Relaxed structures from a DFT study of Ru substituting for Al at the coincidence interface of RuAl(110) with Ti-terminated TiN(111)

They can include metastable forms and reference structures, such as a clean host or a free molecule. Learned potentials proposed many of the starting structures, and made any amorphous part.

A periodic cell (Al77N63Ru79Ti84), relaxed in r2SCAN with the first 68 atoms held:
303
Lattice="-2.9827 8.4365 0 -17.8964 -4.2182 0 0.049 0.2962 22.4024" pbc="T T T"
N -12.57 -0.913 18.349
N -15.535 -0.338 18.343
N -14.607 4.693 18.337
N -14.542 -3.151 18.364
N -17.485 -2.55 18.403
N -9.612 -1.518 18.416
N -18.515 0.248 18.357
N -7.617 0.705 18.439
N -10.617 1.309 18.4
N -13.598 1.882 18.378
N -16.556 2.457 18.387
N -19.497 3.048 18.406
N -8.658 3.514 18.415
N -11.647 4.104 18.364
N -3.623 5.074 18.389
N -6.622 5.694 18.447
N -4.571 7.875 18.431
N -4.587 0.071 18.464
N -2.596 2.283 18.455
N -5.631 2.909 18.454
N -9.627 6.313 18.472
Ti -12.896 -2.577 19.523
Ti -15.791 -1.997 19.533
Ti -11.995 2.434 19.497
Ti -0.883 2.808 19.515
Ti -14.958 3.036 19.514
Ti -12.997 5.222 19.54
Ti -4.922 6.165 19.546
Ti -7.98 -0.923 19.558
Ti -10.929 -0.317 19.562
Ti -13.887 0.222 19.587
Ti -2.849 0.608 19.623
Ti -16.855 0.752 19.596
Ti -5.904 1.201 19.615
Ti -8.972 1.828 19.593
Ti -3.946 3.429 19.582
Ti -17.883 3.623 19.553
Ti -7.011 4.033 19.61
Ti -10.038 4.619 19.611
Ti -1.94 5.539 19.564
Ti -7.95 6.827 19.589
Ti -2.895 8.449 19.572
Ru -15.34 4.634 21.64
Ru -18.453 4.808 21.649
Ru -12.335 0.42 21.672
Ru -9.36 0.365 21.673
Ru -15.378 0.53 21.69
Ru -18.414 0.641 21.697
Ru -0.652 0.641 21.748
Ru -12.19 4.625 21.726
Ru -3.452 4.836 21.716
Ru -6.486 0.363 21.788
Ru -9.165 4.659 21.817
Ru -6.302 4.822 21.774
Al -10.859 -1.746 21.929
Al -13.932 -1.593 21.899
Al -17.003 -1.483 21.92
Ru -3.638 0.549 21.852
Al -13.752 2.548 21.922
Al -10.732 2.527 21.921
Al -16.845 2.63 21.941
Al -7.798 2.546 21.99
Al -4.996 2.647 22.024
Al -2.088 2.718 21.974
Al -19.919 2.755 21.967
Al -10.791 6.669 22.092
Al -4.99 6.977 22.1
Al -7.888 6.814 22.215
Al -16.951 -3.953 1.534
Ru -15.445 -1.881 1.533
Ru -12.421 -1.938 1.526
Al -16.934 0.244 1.506
Al -13.905 0.186 1.493
Al -10.904 0.155 1.511
Ru -15.397 2.306 1.54
Al -16.916 4.433 1.487
Al -13.887 4.378 1.503
Al -2.031 4.482 1.543
Ru -9.428 -1.964 1.604
Ru -18.443 -1.843 1.587
Al -7.956 0.173 1.605
Al -2.045 0.267 1.624
Ru -12.382 2.269 1.555
Ru -9.412 2.277 1.6
Ru -6.462 2.311 1.646
Ru -18.425 2.36 1.56
Ru -3.51 2.353 1.634
Al -10.882 4.364 1.599
Al -4.966 4.452 1.623
Ru -3.507 6.599 1.639
Al -5.018 0.217 1.68
Al -7.902 4.404 1.664
Ru -9.44 6.493 1.734
Ru -6.46 6.565 1.741
Al -13.92 -1.906 3.643
Ru -18.418 0.22 3.644
Ru -15.42 0.204 3.604
Ru -12.413 0.196 3.617
Ru -18.399 4.435 3.634
Ru -15.412 4.415 3.615
Al -16.917 -1.894 3.678
Al -10.933 -1.916 3.686
Ru -9.439 0.192 3.682
Ru -0.506 0.228 3.694
Al -19.89 2.333 3.724
Al -16.914 2.318 3.658
Al -13.915 2.304 3.656
Al -10.919 2.304 3.709
Al -2.008 2.329 3.742
Ru -12.426 4.404 3.662
Ru -9.437 4.412 3.735
Ru -3.486 4.443 3.711
Ru -6.475 0.201 3.753
Ru -3.491 0.222 3.755
Al -7.95 2.311 3.767
Al -4.98 2.324 3.782
Ru -6.455 4.432 3.754
Al -10.95 6.522 3.784
Al -7.956 6.537 3.839
Al -4.963 6.549 3.81
Al -16.918 0.189 5.7
Al -13.924 0.205 5.671
Al -10.92 0.217 5.742
Al -16.896 4.414 5.737
Al -13.932 4.426 5.743
Ru -18.388 -1.926 5.819
Ru -15.404 -1.922 5.758
Ru -12.423 -1.899 5.765
Ru -9.452 -1.898 5.846
Al -7.966 0.224 5.84
Al -1.977 0.199 5.834
Ru -18.392 2.295 5.804
Ru -15.428 2.306 5.758
Ru -12.442 2.334 5.777
Al -19.87 4.41 5.774
Al -10.951 4.435 5.805
Al -1.987 4.407 5.792
Al -4.976 0.211 5.869
Ru -9.45 2.345 5.858
Ru -6.469 2.326 5.9
Ru -3.479 2.306 5.881
Al -7.968 4.439 5.862
Al -4.969 4.422 5.857
Ru -9.46 6.541 5.908
Ru -6.459 6.537 5.908
Ru -3.462 6.519 5.869
Al -13.879 -1.932 7.836
Ru -15.422 0.162 7.767
Ru -12.452 0.235 7.777
Al -13.978 2.325 7.835
Al -16.851 -1.972 7.891
Al -10.942 -1.869 7.896
Ru -18.367 0.141 7.875
Ru -0.453 0.145 7.928
Ru -9.469 0.265 7.937
Al -16.904 2.284 7.895
Al -11.004 2.359 7.9
Ru -18.362 4.378 7.882
Ru -15.397 4.422 7.873
Ru -12.443 4.459 7.916
Ru -6.462 0.248 7.996
Ru -3.447 0.189 7.977
Al -19.846 2.256 7.971
Al -4.962 2.319 8.027
Al -1.943 2.26 7.979
Al -7.996 2.366 8.005
Ru -6.497 4.441 7.976
Ru -3.456 4.384 7.953
Ru -9.545 4.472 8.017
Al -4.947 6.498 8.007
Al -10.965 6.593 8.001
Al -7.974 6.556 8.02
Al -13.953 0.18 9.695
Al -16.831 0.053 9.82
Al -11.08 0.376 9.823
Al -19.742 4.312 9.942
Al -1.904 4.292 9.946
Al -16.818 4.377 9.892
Al -13.994 4.493 9.928
Al -1.847 0.091 9.999
Al -4.894 0.224 10.021
Al -7.961 0.374 9.992
Al -4.99 4.421 9.97
Al -8.098 4.504 10.009
Ru -15.204 -1.972 10.067
Ru -12.332 -1.786 10.122
Ru -15.501 2.205 10.145
Ru -12.665 2.355 10.062
Ru -18.196 -2.04 10.167
Ru -9.476 -1.686 10.187
Ru -18.365 2.198 10.195
Ru -9.657 2.393 10.159
Ru -11.167 4.528 10.238
Ru -3.416 6.4 10.219
Ru -6.46 6.519 10.223
Ru -9.499 6.659 10.231
Ru -3.375 2.251 10.262
Ru -6.501 2.428 10.277
Ti -12.952 -2.579 12.305
Ti -16.006 -1.989 12.294
Ti -7.925 -1.067 12.34
Ti -13.882 0.236 12.317
Ti -11.797 2.44 12.283
Ti -1.044 2.826 12.342
Ti -14.834 3.026 12.31
Ti -17.898 3.631 12.332
Ti -2.003 5.738 12.348
Ti -4.986 6.305 12.319
Ti -7.961 6.824 12.322
Ti -10.87 -0.464 12.353
Ti -3.064 0.615 12.383
Ti -16.918 0.895 12.365
Ti -5.962 1.194 12.387
Ti -8.834 1.829 12.361
Ti -3.955 3.434 12.362
Ti -6.892 4.027 12.409
Ti -9.893 4.618 12.357
Ti -12.851 5.217 12.351
Ti -3.061 8.468 12.4
N -14.27 -1.447 13.449
N -12.208 0.742 13.437
N -16.262 -3.661 13.461
N -11.24 -2.084 13.476
N -17.267 -0.815 13.483
N -9.244 0.139 13.494
N -1.371 1.171 13.512
N -15.215 1.363 13.467
N -4.315 1.77 13.547
N -18.217 1.983 13.525
N -10.191 2.952 13.536
N -13.173 3.545 13.486
N -2.34 4.009 13.506
N -16.21 4.151 13.459
N -5.284 4.599 13.524
N -8.242 5.177 13.541
N -11.224 5.748 13.529
N -6.286 -0.472 13.562
N -7.233 2.363 13.573
N -3.324 6.809 13.558
N -6.306 7.392 13.57
Ti -14.589 -3.133 14.643
Ti -17.565 -2.518 14.687
Ti -9.58 -1.532 14.712
Ti -12.572 -0.928 14.669
Ti -15.572 -0.318 14.666
Ti -18.57 0.303 14.7
Ti -7.615 0.677 14.739
Ti -10.578 1.269 14.688
Ti -13.539 1.869 14.652
Ti -2.646 2.298 14.721
Ti -16.536 2.494 14.677
Ti -19.526 3.117 14.707
Ti -11.563 4.091 14.729
Ti -14.568 4.702 14.678
Ti -3.641 5.133 14.716
Ti -6.606 5.717 14.729
Ti -9.575 6.295 14.731
Ti -4.631 7.935 14.748
Ti -4.642 0.085 14.767
Ti -5.609 2.894 14.757
Ti -8.574 3.499 14.761
N -12.907 -2.604 15.908
N -15.884 -2.002 15.922
N -10.922 -0.389 15.935
N -13.903 0.208 15.907
N -16.881 0.808 15.926
N -11.912 2.412 15.932
N -14.893 3.014 15.914
N -17.875 3.626 15.932
N -12.91 5.237 15.939
N -7.932 -0.99 15.978
N -2.973 0.624 15.993
N -5.95 1.225 16.005
N -8.93 1.823 15.97
N -0.978 2.824 15.954
N -3.965 3.432 15.982
N -6.948 4.043 15.995
N -9.924 4.642 15.978
N -1.971 5.638 15.957
N -4.959 6.25 15.987
N -7.936 6.85 16.003
N -2.965 8.453 15.96
Ti -14.216 -1.466 17.146
Ti -11.242 -2.057 17.171
Ti -17.206 -0.875 17.167
Ti -6.282 -0.449 17.24
Ti -9.28 0.166 17.21
Ti -12.261 0.759 17.181
Ti -1.291 1.141 17.228
Ti -15.222 1.347 17.188
Ti -18.198 1.922 17.198
Ti -7.27 2.356 17.241
Ti -10.273 2.963 17.186
Ti -13.267 3.557 17.151
Ti -2.312 3.941 17.208
Ti -16.231 4.162 17.155
Ti -5.305 4.564 17.238
Ti -19.194 4.76 17.193
Ti -11.269 5.779 17.221
Ti -3.272 6.754 17.211
Ti -6.266 7.378 17.247
Ti -4.267 1.754 17.27
Ti -8.297 5.192 17.255

A periodic cell (Al77N63Ru79Ti84), relaxed in r2SCAN with the first 68 atoms held:
303
Lattice="-2.9827 8.4365 0 -17.8964 -4.2182 0 0.049 0.2962 22.4024" pbc="T T T"
N -12.57 -0.913 18.349
N -15.535 -0.338 18.343
N -14.607 4.693 18.337
N -14.542 -3.151 18.364
N -17.485 -2.55 18.403
N -9.612 -1.518 18.416
N -18.515 0.248 18.357
N -7.617 0.705 18.439
N -10.617 1.309 18.4
N -13.598 1.882 18.378
N -16.556 2.457 18.387
N -19.497 3.048 18.406
N -8.658 3.514 18.415
N -11.647 4.104 18.364
N -3.623 5.074 18.389
N -6.622 5.694 18.447
N -4.571 7.875 18.431
N -4.587 0.071 18.464
N -2.596 2.283 18.455
N -5.631 2.909 18.454
N -9.627 6.313 18.472
Ti -12.896 -2.577 19.523
Ti -15.791 -1.997 19.533
Ti -11.995 2.434 19.497
Ti -0.883 2.808 19.515
Ti -14.958 3.036 19.514
Ti -12.997 5.222 19.54
Ti -4.922 6.165 19.546
Ti -7.98 -0.923 19.558
Ti -10.929 -0.317 19.562
Ti -13.887 0.222 19.587
Ti -2.849 0.608 19.623
Ti -16.855 0.752 19.596
Ti -5.904 1.201 19.615
Ti -8.972 1.828 19.593
Ti -3.946 3.429 19.582
Ti -17.883 3.623 19.553
Ti -7.011 4.033 19.61
Ti -10.038 4.619 19.611
Ti -1.94 5.539 19.564
Ti -7.95 6.827 19.589
Ti -2.895 8.449 19.572
Ru -15.34 4.634 21.64
Ru -18.453 4.808 21.649
Ru -12.335 0.42 21.672
Ru -9.36 0.365 21.673
Ru -15.378 0.53 21.69
Ru -18.414 0.641 21.697
Ru -0.652 0.641 21.748
Ru -12.19 4.625 21.726
Ru -3.452 4.836 21.716
Ru -6.486 0.363 21.788
Ru -9.165 4.659 21.817
Ru -6.302 4.822 21.774
Al -10.859 -1.746 21.929
Al -13.932 -1.593 21.899
Al -17.003 -1.483 21.92
Ru -3.638 0.549 21.852
Al -13.752 2.548 21.922
Al -10.732 2.527 21.921
Al -16.845 2.63 21.941
Al -7.798 2.546 21.99
Al -4.996 2.647 22.024
Al -2.088 2.718 21.974
Al -19.919 2.755 21.967
Al -10.791 6.669 22.092
Al -4.99 6.977 22.1
Al -7.888 6.814 22.215
Al -16.951 -3.961 1.538
Ru -15.446 -1.887 1.534
Ru -12.424 -1.943 1.526
Al -10.906 0.148 1.508
Al -16.934 0.239 1.509
Al -13.909 0.18 1.494
Ru -15.398 2.3 1.541
Al -16.917 4.427 1.491
Al -13.889 4.372 1.504
Al -2.026 4.476 1.546
Ru -9.428 -1.971 1.602
Ru -18.44 -1.85 1.589
Al -7.955 0.166 1.601
Al -2.039 0.26 1.629
Ru -12.383 2.263 1.554
Ru -9.412 2.269 1.599
Ru -6.46 2.303 1.646
Ru -3.506 2.346 1.635
Ru -18.423 2.353 1.561
Al -10.882 4.358 1.597
Al -4.963 4.444 1.623
Ru -3.506 6.589 1.638
Al -5.013 0.211 1.678
Al -7.898 4.397 1.663
Ru -9.438 6.485 1.734
Ru -6.457 6.557 1.741
Ru -15.421 0.19 3.609
Ru -12.417 0.178 3.612
Ru -18.4 4.419 3.639
Ru -15.41 4.399 3.621
Al -16.915 -1.909 3.687
Al -13.923 -1.923 3.65
Al -10.934 -1.932 3.682
Ru -18.413 0.205 3.65
Ru -9.439 0.178 3.674
Ru -6.472 0.188 3.746
Ru -0.503 0.215 3.701
Al -19.889 2.318 3.725
Al -16.913 2.304 3.663
Al -13.914 2.288 3.657
Al -10.921 2.289 3.703
Al -2.001 2.313 3.747
Ru -12.426 4.389 3.663
Ru -9.436 4.398 3.731
Ru -3.48 4.426 3.713
Ru -3.488 0.206 3.756
Al -7.949 2.298 3.762
Al -4.974 2.309 3.78
Ru -6.449 4.417 3.754
Al -10.951 6.508 3.778
Al -7.952 6.521 3.837
Al -4.957 6.534 3.812
Al -16.918 0.171 5.718
Al -13.921 0.185 5.675
Al -10.93 0.2 5.733
Al -16.901 4.395 5.736
Al -13.929 4.406 5.747
Ru -18.384 -1.938 5.838
Ru -15.405 -1.931 5.778
Ru -12.419 -1.92 5.765
Ru -9.455 -1.906 5.835
Al -7.96 0.204 5.827
Al -1.974 0.179 5.838
Ru -18.394 2.264 5.811
Ru -15.424 2.278 5.764
Ru -12.437 2.31 5.774
Ru -9.451 2.32 5.844
Al -19.864 4.387 5.778
Al -10.953 4.42 5.801
Al -1.981 4.382 5.801
Al -4.974 0.192 5.869
Ru -6.466 2.308 5.893
Ru -3.476 2.284 5.883
Al -7.963 4.419 5.853
Al -4.958 4.402 5.859
Ru -9.46 6.531 5.897
Ru -6.456 6.517 5.908
Ru -3.458 6.497 5.874
Al -13.876 -1.943 7.823
Ru -15.448 0.145 7.81
Ru -12.453 0.222 7.779
Al -13.97 2.31 7.836
Al -16.851 -2.011 7.906
Al -10.937 -1.888 7.906
Ru -18.322 0.105 7.942
Ru -0.452 0.107 7.937
Ru -9.469 0.249 7.903
Al -16.906 2.265 7.887
Al -11 2.351 7.907
Ru -18.359 4.352 7.897
Ru -15.406 4.406 7.871
Ru -12.459 4.442 7.906
Ru -6.473 0.223 7.986
Ru -3.452 0.16 7.982
Al -19.833 2.218 7.969
Al -1.939 2.224 7.978
Al -7.993 2.342 8.004
Al -4.959 2.286 8.027
Ru -3.433 4.35 7.96
Ru -9.497 4.448 7.955
Ru -6.481 4.411 7.971
Al -7.974 6.532 8.021
Al -4.943 6.462 8.006
Al -10.97 6.567 8
Al -13.951 0.17 9.706
Al -11.043 0.335 9.806
Al -19.741 4.246 9.947
Al -16.799 4.317 9.897
Al -14.002 4.486 9.915
Ru -15.189 -2.04 10.05
Al -1.863 0.016 9.997
Al -4.918 0.178 10.02
Al -7.992 0.335 9.979
Al -1.89 4.245 9.976
Al -4.988 4.383 9.969
Al -11.102 4.489 9.993
Al -8.09 4.463 9.992
Ru -12.369 -1.796 10.119
Ru -16.797 -0.014 10.077
Ru -15.489 2.194 10.107
Ru -12.677 2.343 10.095
Ru -18.206 -2.138 10.17
Ru -9.485 -1.775 10.235
Ru -18.343 2.141 10.18
Ru -9.656 2.384 10.182
Ru -3.401 6.35 10.218
Ru -6.46 6.477 10.224
Ru -9.499 6.599 10.245
Ru -3.366 2.208 10.266
Ru -6.497 2.388 10.271
Ti -12.962 -2.577 12.302
Ti -16.024 -1.953 12.263
Ti -13.895 0.232 12.331
Ti -16.913 0.905 12.317
Ti -11.8 2.438 12.298
Ti -14.832 3.032 12.294
Ti -17.913 3.647 12.334
Ti -12.868 5.232 12.323
Ti -4.982 6.304 12.319
Ti -7.947 6.831 12.332
Ti -7.921 -1.066 12.353
Ti -10.874 -0.45 12.354
Ti -3.055 0.621 12.376
Ti -5.95 1.198 12.393
Ti -8.836 1.835 12.371
Ti -1.041 2.849 12.353
Ti -3.947 3.435 12.359
Ti -6.875 4.02 12.403
Ti -9.843 4.622 12.414
Ti -2.008 5.75 12.352
Ti -3.067 8.49 12.391
N -14.276 -1.439 13.443
N -12.212 0.745 13.44
N -16.273 -3.641 13.452
N -11.241 -2.081 13.473
N -17.267 -0.799 13.491
N -9.24 0.138 13.495
N -1.37 1.183 13.514
N -15.215 1.373 13.466
N -4.306 1.773 13.55
N -18.231 2.004 13.527
N -10.189 2.952 13.547
N -13.183 3.544 13.492
N -2.339 4.022 13.506
N -16.218 4.155 13.451
N -5.278 4.599 13.525
N -8.237 5.172 13.536
N -11.219 5.747 13.514
N -6.282 -0.469 13.563
N -7.227 2.363 13.577
N -3.324 6.818 13.556
N -6.301 7.395 13.571
Ti -14.597 -3.123 14.637
Ti -17.565 -2.512 14.691
Ti -9.574 -1.543 14.7
Ti -12.575 -0.927 14.675
Ti -15.577 -0.308 14.665
Ti -18.572 0.322 14.702
Ti -7.612 0.677 14.742
Ti -10.568 1.276 14.688
Ti -13.536 1.87 14.653
Ti -2.641 2.305 14.723
Ti -16.539 2.501 14.667
Ti -19.537 3.132 14.712
Ti -11.566 4.095 14.722
Ti -14.574 4.702 14.668
Ti -3.641 5.136 14.715
Ti -6.613 5.71 14.726
Ti -9.577 6.296 14.732
Ti -4.637 7.938 14.747
Ti -4.641 0.086 14.77
Ti -5.605 2.896 14.76
Ti -8.57 3.499 14.765
N -12.909 -2.603 15.906
N -15.886 -1.996 15.921
N -10.923 -0.389 15.932
N -13.902 0.211 15.907
N -16.882 0.816 15.926
N -11.913 2.416 15.932
N -14.898 3.017 15.912
N -17.878 3.632 15.928
N -12.912 5.236 15.934
N -7.934 -0.989 15.979
N -2.972 0.628 15.992
N -5.948 1.225 16.006
N -8.928 1.821 15.977
N -0.977 2.83 15.953
N -3.963 3.435 15.982
N -6.943 4.043 15.999
N -9.926 4.642 15.979
N -1.973 5.645 15.957
N -4.957 6.253 15.986
N -7.934 6.85 16.004
N -2.967 8.461 15.96
Ti -14.214 -1.462 17.145
Ti -13.267 3.559 17.148
Ti -11.24 -2.055 17.17
Ti -17.207 -0.871 17.164
Ti -6.283 -0.449 17.24
Ti -9.281 0.165 17.213
Ti -12.261 0.761 17.182
Ti -1.29 1.141 17.228
Ti -15.224 1.348 17.184
Ti -18.197 1.924 17.195
Ti -7.27 2.356 17.24
Ti -10.273 2.962 17.188
Ti -2.313 3.943 17.209
Ti -16.232 4.168 17.154
Ti -5.305 4.566 17.237
Ti -19.193 4.762 17.195
Ti -11.268 5.781 17.224
Ti -3.27 6.757 17.21
Ti -6.266 7.379 17.247
Ti -4.268 1.755 17.271
Ti -8.296 5.194 17.258

A periodic cell (Al77N63Ru79Ti84), relaxed in r2SCAN with the first 68 atoms held:
303
Lattice="-2.9827 8.4365 0 -17.8964 -4.2182 0 0.049 0.2962 22.4024" pbc="T T T"
N -12.57 -0.913 18.349
N -15.535 -0.338 18.343
N -14.607 4.693 18.337
N -14.542 -3.151 18.364
N -17.485 -2.55 18.403
N -9.612 -1.518 18.416
N -18.515 0.248 18.357
N -7.617 0.705 18.439
N -10.617 1.309 18.4
N -13.598 1.882 18.378
N -16.556 2.457 18.387
N -19.497 3.048 18.406
N -8.658 3.514 18.415
N -11.647 4.104 18.364
N -3.623 5.074 18.389
N -6.622 5.694 18.447
N -4.571 7.875 18.431
N -4.587 0.071 18.464
N -2.596 2.283 18.455
N -5.631 2.909 18.454
N -9.627 6.313 18.472
Ti -12.896 -2.577 19.523
Ti -15.791 -1.997 19.533
Ti -11.995 2.434 19.497
Ti -0.883 2.808 19.515
Ti -14.958 3.036 19.514
Ti -12.997 5.222 19.54
Ti -4.922 6.165 19.546
Ti -7.98 -0.923 19.558
Ti -10.929 -0.317 19.562
Ti -13.887 0.222 19.587
Ti -2.849 0.608 19.623
Ti -16.855 0.752 19.596
Ti -5.904 1.201 19.615
Ti -8.972 1.828 19.593
Ti -3.946 3.429 19.582
Ti -17.883 3.623 19.553
Ti -7.011 4.033 19.61
Ti -10.038 4.619 19.611
Ti -1.94 5.539 19.564
Ti -7.95 6.827 19.589
Ti -2.895 8.449 19.572
Ru -15.34 4.634 21.64
Ru -18.453 4.808 21.649
Ru -12.335 0.42 21.672
Ru -9.36 0.365 21.673
Ru -15.378 0.53 21.69
Ru -18.414 0.641 21.697
Ru -0.652 0.641 21.748
Ru -12.19 4.625 21.726
Ru -3.452 4.836 21.716
Ru -6.486 0.363 21.788
Ru -9.165 4.659 21.817
Ru -6.302 4.822 21.774
Al -10.859 -1.746 21.929
Al -13.932 -1.593 21.899
Al -17.003 -1.483 21.92
Ru -3.638 0.549 21.852
Al -13.752 2.548 21.922
Al -10.732 2.527 21.921
Al -16.845 2.63 21.941
Al -7.798 2.546 21.99
Al -4.996 2.647 22.024
Al -2.088 2.718 21.974
Al -19.919 2.755 21.967
Al -10.791 6.669 22.092
Al -4.99 6.977 22.1
Al -7.888 6.814 22.215
Al -16.957 -3.952 1.534
Ru -15.449 -1.88 1.533
Ru -12.424 -1.935 1.525
Al -16.938 0.245 1.509
Al -13.912 0.187 1.493
Al -10.908 0.156 1.508
Ru -15.4 2.309 1.541
Al -16.919 4.435 1.487
Al -13.89 4.38 1.502
Al -2.031 4.483 1.546
Ru -9.43 -1.962 1.602
Ru -18.445 -1.842 1.588
Al -7.957 0.174 1.601
Al -2.044 0.268 1.625
Ru -12.386 2.271 1.554
Ru -9.415 2.278 1.599
Ru -6.463 2.311 1.645
Ru -18.427 2.362 1.562
Ru -3.511 2.353 1.634
Al -10.887 4.365 1.599
Al -4.965 4.452 1.626
Ru -3.508 6.597 1.639
Al -5.016 0.218 1.678
Al -7.902 4.405 1.664
Ru -9.441 6.493 1.735
Ru -6.46 6.565 1.741
Al -13.924 -1.906 3.642
Ru -15.427 0.203 3.609
Ru -12.421 0.194 3.612
Ru -18.406 4.436 3.631
Ru -15.415 4.416 3.616
Al -16.925 -1.894 3.683
Al -10.939 -1.915 3.682
Ru -18.421 0.221 3.654
Ru -9.443 0.193 3.673
Ru -6.477 0.202 3.747
Ru -0.512 0.227 3.696
Al -19.896 2.333 3.728
Al -16.919 2.318 3.663
Al -13.919 2.304 3.655
Al -10.928 2.305 3.704
Al -2.01 2.328 3.747
Ru -12.433 4.405 3.665
Ru -9.444 4.412 3.733
Ru -3.486 4.444 3.716
Ru -3.493 0.22 3.756
Al -7.954 2.312 3.762
Al -4.979 2.324 3.782
Ru -6.456 4.43 3.754
Al -10.957 6.522 3.78
Al -7.958 6.535 3.838
Al -4.964 6.548 3.813
Al -16.928 0.192 5.713
Al -13.933 0.205 5.671
Al -10.934 0.223 5.727
Al -16.904 4.419 5.728
Ru -18.396 -1.936 5.833
Ru -15.408 -1.922 5.758
Ru -12.427 -1.893 5.764
Ru -9.464 -1.884 5.838
Al -7.968 0.223 5.828
Al -1.982 0.195 5.845
Ru -18.403 2.307 5.812
Ru -15.428 2.312 5.758
Ru -12.449 2.335 5.776
Ru -9.461 2.34 5.845
Al -19.881 4.412 5.776
Al -13.939 4.434 5.753
Al -10.965 4.441 5.807
Al -1.989 4.402 5.803
Al -4.978 0.21 5.873
Ru -6.473 2.326 5.894
Ru -3.484 2.304 5.887
Al -7.974 4.436 5.852
Al -4.968 4.422 5.854
Ru -9.469 6.55 5.898
Ru -6.466 6.534 5.909
Ru -3.47 6.527 5.881
Al -13.89 -1.905 7.825
Ru -15.417 0.184 7.774
Ru -12.448 0.26 7.771
Al -16.85 -1.95 7.88
Al -10.956 -1.864 7.912
Ru -18.374 0.144 7.901
Ru -9.481 0.271 7.904
Al -16.91 2.289 7.869
Al -13.989 2.352 7.85
Al -11.006 2.385 7.911
Ru -18.395 4.395 7.891
Ru -15.442 4.438 7.871
Ru -12.48 4.471 7.914
Ru -0.409 0.142 7.995
Ru -6.482 0.239 7.987
Ru -3.444 0.181 7.987
Al -19.857 2.247 7.964
Al -4.972 2.297 8.028
Al -1.949 2.255 7.977
Al -8.003 2.361 8.004
Ru -6.495 4.432 7.965
Ru -3.474 4.377 7.967
Ru -9.505 4.473 7.957
Al -4.953 6.496 8.005
Al -10.983 6.588 8.003
Al -7.98 6.556 8.022
Al -13.944 0.25 9.697
Al -16.801 0.022 9.828
Al -11.056 0.372 9.816
Al -16.863 4.39 9.902
Al -14.05 4.502 9.924
Ru -15.221 -1.955 10.038
Al -1.84 0.068 10.018
Al -4.925 0.19 10.015
Al -8.013 0.341 9.978
Al -1.932 4.258 9.952
Al -5.029 4.378 9.976
Al -11.109 4.515 9.992
Al -8.087 4.485 9.993
Ru -18.199 -2.037 10.136
Ru -12.394 -1.752 10.123
Ru -18.352 2.115 10.128
Ru -15.565 2.228 10.144
Ru -12.679 2.392 10.098
Ru -9.507 -1.761 10.239
Ru -9.655 2.412 10.184
Ru -19.7 4.23 10.193
Ru -3.424 6.347 10.215
Ru -6.46 6.5 10.222
Ru -9.506 6.618 10.245
Ru -3.378 2.217 10.27
Ru -6.515 2.385 10.268
Ti -12.946 -2.586 12.304
Ti -16.025 -2.019 12.277
Ti -13.888 0.223 12.318
Ti -11.799 2.436 12.303
Ti -1.044 2.826 12.331
Ti -14.83 3.024 12.306
Ti -12.865 5.226 12.319
Ti -2.002 5.761 12.321
Ti -4.979 6.304 12.316
Ti -7.946 6.832 12.33
Ti -7.921 -1.065 12.353
Ti -10.87 -0.455 12.352
Ti -3.056 0.618 12.386
Ti -16.921 0.902 12.364
Ti -5.952 1.198 12.393
Ti -8.837 1.835 12.372
Ti -3.948 3.439 12.357
Ti -17.91 3.647 12.365
Ti -6.877 4.023 12.406
Ti -9.841 4.622 12.415
Ti -3.023 8.494 12.36
N -14.271 -1.454 13.442
N -12.21 0.742 13.436
N -16.257 -3.66 13.511
N -11.235 -2.084 13.473
N -17.263 -0.816 13.471
N -9.24 0.137 13.496
N -1.37 1.182 13.516
N -15.217 1.36 13.463
N -4.309 1.774 13.55
N -18.219 1.986 13.518
N -10.189 2.952 13.548
N -13.18 3.539 13.497
N -2.334 4.019 13.492
N -16.213 4.147 13.463
N -5.277 4.601 13.526
N -8.237 5.174 13.537
N -11.219 5.746 13.513
N -6.281 -0.468 13.564
N -7.228 2.363 13.576
N -3.32 6.816 13.551
N -6.296 7.394 13.57
Ti -14.568 -3.122 14.662
Ti -17.566 -2.51 14.691
Ti -9.572 -1.544 14.7
Ti -12.573 -0.927 14.669
Ti -15.574 -0.323 14.66
Ti -18.57 0.306 14.692
Ti -7.612 0.678 14.741
Ti -10.569 1.274 14.687
Ti -13.542 1.86 14.653
Ti -2.643 2.305 14.718
Ti -16.535 2.491 14.681
Ti -19.528 3.112 14.711
Ti -11.565 4.093 14.723
Ti -14.57 4.699 14.672
Ti -3.64 5.125 14.713
Ti -6.612 5.713 14.727
Ti -9.575 6.296 14.731
Ti -4.627 7.938 14.741
Ti -4.64 0.086 14.771
Ti -5.605 2.895 14.758
Ti -8.571 3.499 14.765
N -12.904 -2.603 15.911
N -15.884 -2.001 15.923
N -10.92 -0.39 15.933
N -13.902 0.207 15.907
N -16.881 0.807 15.924
N -11.912 2.414 15.932
N -14.894 3.014 15.914
N -17.874 3.625 15.933
N -12.907 5.235 15.935
N -7.933 -0.99 15.979
N -2.968 0.626 15.991
N -5.948 1.226 16.006
N -8.928 1.821 15.977
N -0.977 2.826 15.954
N -3.963 3.435 15.982
N -6.942 4.043 15.999
N -9.925 4.642 15.98
N -1.971 5.637 15.954
N -4.953 6.253 15.983
N -7.934 6.85 16.004
N -2.966 8.454 15.961
Ti -14.213 -1.463 17.145
Ti -13.266 3.558 17.148
Ti -11.244 -2.058 17.166
Ti -17.205 -0.872 17.168
Ti -6.282 -0.45 17.239
Ti -9.28 0.164 17.214
Ti -12.259 0.76 17.182
Ti -1.291 1.139 17.228
Ti -15.221 1.345 17.187
Ti -18.196 1.922 17.199
Ti -7.27 2.356 17.241
Ti -10.272 2.962 17.189
Ti -2.31 3.942 17.206
Ti -16.231 4.161 17.159
Ti -5.303 4.566 17.236
Ti -19.196 4.759 17.192
Ti -11.267 5.781 17.224
Ti -3.272 6.755 17.21
Ti -6.265 7.378 17.247
Ti -4.266 1.756 17.269
Ti -8.295 5.193 17.257
